Relaxed surfaces of Fe2NiPdO6 (R3)

Miller indices refer to the conventional cell with roughly a = 5.1 Å, c = 13.7 Å. A slab's termination, or an adsorbate's site, needn't be the most stable one. Unless it was free, the lattice is the bulk crystal's, which may come from another functional.

A (0001) slab (6 Fe, 3 Ni, 18 O and 3 Pd atoms, net moment 24 μB), relaxed in r2SCAN+U with the first 10 atoms held:
30
Lattice="5.0824 0 0 -2.5412 4.4015 0 0 0 27.3518" pbc="T T F"
Fe 0 2.934 11.724
O 1.56 0.029 12.482
O 4.278 1.337 12.482
O 1.786 3.036 12.482
Pd 2.541 1.467 13.505
Ni 0 0 13.85
O 3.298 0.131 14.791
O 1.005 1.48 14.791
O 3.32 2.791 14.791
Fe 0 2.934 15.628
Fe 0 0 7.669
O 1.806 0.018 7.887
O 4.164 1.555 7.887
O 1.654 2.829 7.887
Pd 0 2.934 8.95
Ni 2.541 1.467 9.104
O 0.78 1.572 10.198
O -1.57 2.94 10.198
O 0.79 4.291 10.198
Fe 0 0 11.039
Fe 2.541 1.467 16.269
O -0.784 1.542 17.101
O 1.598 2.951 17.101
O -0.814 4.31 17.101
Pd 0 0 18.184
Ni 0 2.934 18.382
O 0.739 1.396 19.377
O -1.702 3.064 19.377
O 0.963 4.344 19.377
Fe 2.541 1.467 19.576

A (01-12) slab (6 Fe, 3 Ni, 18 O and 3 Pd atoms, net moment 22 μB), relaxed in r2SCAN+U with the first 10 atoms held:
30
Lattice="5.0824 0 0 0 5.4427 0 0 0 23.9698" pbc="T T F"
O 1.737 1.571 10.847
O 0.779 4.3 10.868
Fe 2.541 5.082 11.198
Pd 0 2.503 11.289
O 4.101 0.865 11.949
O 3.547 3.593 11.971
Ni 2.541 2.003 12.711
Fe 0 4.864 12.8
O 1.786 0.114 13.123
O 0.757 2.866 13.108
O 3.444 1.129 7.167
O 4.288 3.789 7.163
Pd 2.607 4.766 7.5
Fe 4.97 2.055 7.627
O 1.01 0.54 8.132
O 1.532 3.151 8.146
Fe 2.499 1.693 9.05
Ni 0.005 4.404 8.976
O 4.272 2.493 9.449
O 3.306 5.25 9.477
O 3.347 1.938 14.548
O 4.298 4.681 14.543
Pd 2.556 0.146 15.028
Fe 0.066 2.744 14.958
O 1.033 1.235 15.78
O 1.596 3.947 15.77
Fe 2.737 2.451 16.397
Ni 5.015 5.086 16.391
O 3.325 0.594 16.791
O 4.33 3.266 16.761

A (10-17) slab (12 Fe, 6 Ni, 36 O and 6 Pd atoms, net moment 44 μB), relaxed in r2SCAN+U with the first 25 atoms held:
60
Lattice="5.0824 0 0 -2.5412 11.2468 0 0 0 25.4581" pbc="T T F"
O -1.536 9.425 10.728
Fe 0 2.828 11.142
O -0.805 4.595 11.102
Fe 2.541 1.211 11.165
O 0.757 10.657 11.278
O 1.56 5.79 11.635
Pd 0 8.913 11.908
O 0.779 1.001 11.988
O -0.755 7.063 12.203
Ni 2.541 10.393 12.19
O 3.547 2.198 12.522
Fe 2.541 6.847 12.936
O 1.737 8.615 12.896
Fe 0 5.23 12.959
O 0.757 3.43 13.072
O -0.981 9.809 13.429
Pd 0 1.685 13.702
O 3.32 5.02 13.782
Ni 2.541 3.166 13.984
O 1.786 11.082 13.997
O 1.005 6.217 14.316
O 1.737 1.387 14.69
Fe 0 10.866 14.73
Fe 2.541 9.249 14.753
O 3.298 7.449 14.866
O 3.495 1.151 7.304
O 0.774 2.469 7.699
Fe 0.016 4.058 8.137
O -1.162 8.867 8.21
Pd -0.036 0.702 8.288
O 3.288 4.085 8.405
Ni 2.55 2.229 8.584
O 1.737 10.084 8.674
O 0.92 5.41 8.975
O 1.733 0.487 9.301
Fe 2.594 8.465 9.313
Fe -0.055 9.961 9.304
O 3.276 6.72 9.531
O 4.074 1.774 9.911
Pd 2.516 4.949 10.043
O 0.821 8.211 10.188
O 1.747 3.056 10.364
Ni -0.029 6.401 10.407
O 4.062 2.604 15.241
Pd 2.572 5.718 15.49
O 0.84 9.076 15.576
O 1.814 3.89 15.888
Ni 0.026 7.134 15.954
O -1.587 10.286 16.163
Fe 2.299 2.019 16.436
Fe -0.004 3.675 16.423
O -0.833 5.326 16.513
O 3.231 0.441 16.842
O 1.678 6.66 17.011
Ni -0.033 0.18 17.444
O 0.662 2.027 17.391
Pd -0.009 9.873 17.378
O -0.718 8.044 17.663
Fe 2.539 8.13 17.694
O 1.759 9.704 18.308

A (01-15) slab (10 Fe, 5 Ni, 30 O and 5 Pd atoms, net moment 40.2 μB), relaxed in r2SCAN+U with the first 20 atoms held:
50
Lattice="5.0824 0 0 2.5412 8.6503 0 0 0 25.5144" pbc="T T F"
Ni 2.541 2.445 10.648
Fe 2.541 5.875 10.601
O 3.547 4.199 10.662
O 6.819 7.771 11.112
O 5.839 3.054 11.377
O 4.101 6.661 11.805
Pd 5.082 8.424 11.911
Fe 5.082 4.992 11.955
O 3.32 1.577 12.3
O 1.786 5.479 12.544
Fe 5.082 2.143 12.933
O 1.005 0.466 12.994
Ni 2.541 7.363 12.981
O 4.278 4.038 13.444
O 5.839 7.972 13.71
O 1.56 2.929 14.137
Pd 2.541 4.691 14.243
Fe 2.541 1.259 14.288
O 3.32 6.495 14.632
O 4.327 1.747 14.876
O 6.639 5.62 6.886
Pd 2.615 7.28 7.092
O 0.809 0.376 7.619
O 4.29 4.247 7.864
Fe 2.457 4.521 8.073
Ni 5.096 6.129 8.13
O 5.947 7.972 8.304
Fe 2.387 0.903 8.436
O 1.72 2.852 8.695
O 3.291 6.546 8.969
O 4.041 1.73 9.436
Fe 4.965 0.014 9.497
Pd 5.059 3.467 9.544
O 6.025 5.217 9.686
O 1.669 0.548 10.233
Ni 5.109 3.61 15.292
Fe 5.072 6.999 15.292
O 6.124 5.363 15.371
O 1.701 0.359 15.742
O 3.35 4.214 15.992
O 6.628 7.837 16.613
Pd 5.094 0.982 16.667
Fe 2.604 6.114 16.806
O 5.841 2.795 16.914
O 4.36 6.8 17.149
Fe 2.482 3.2 17.419
Ni 5.037 8.5 17.505
O 3.397 1.55 17.646
O 2.204 4.811 18.143
O 0.947 0.422 18.252
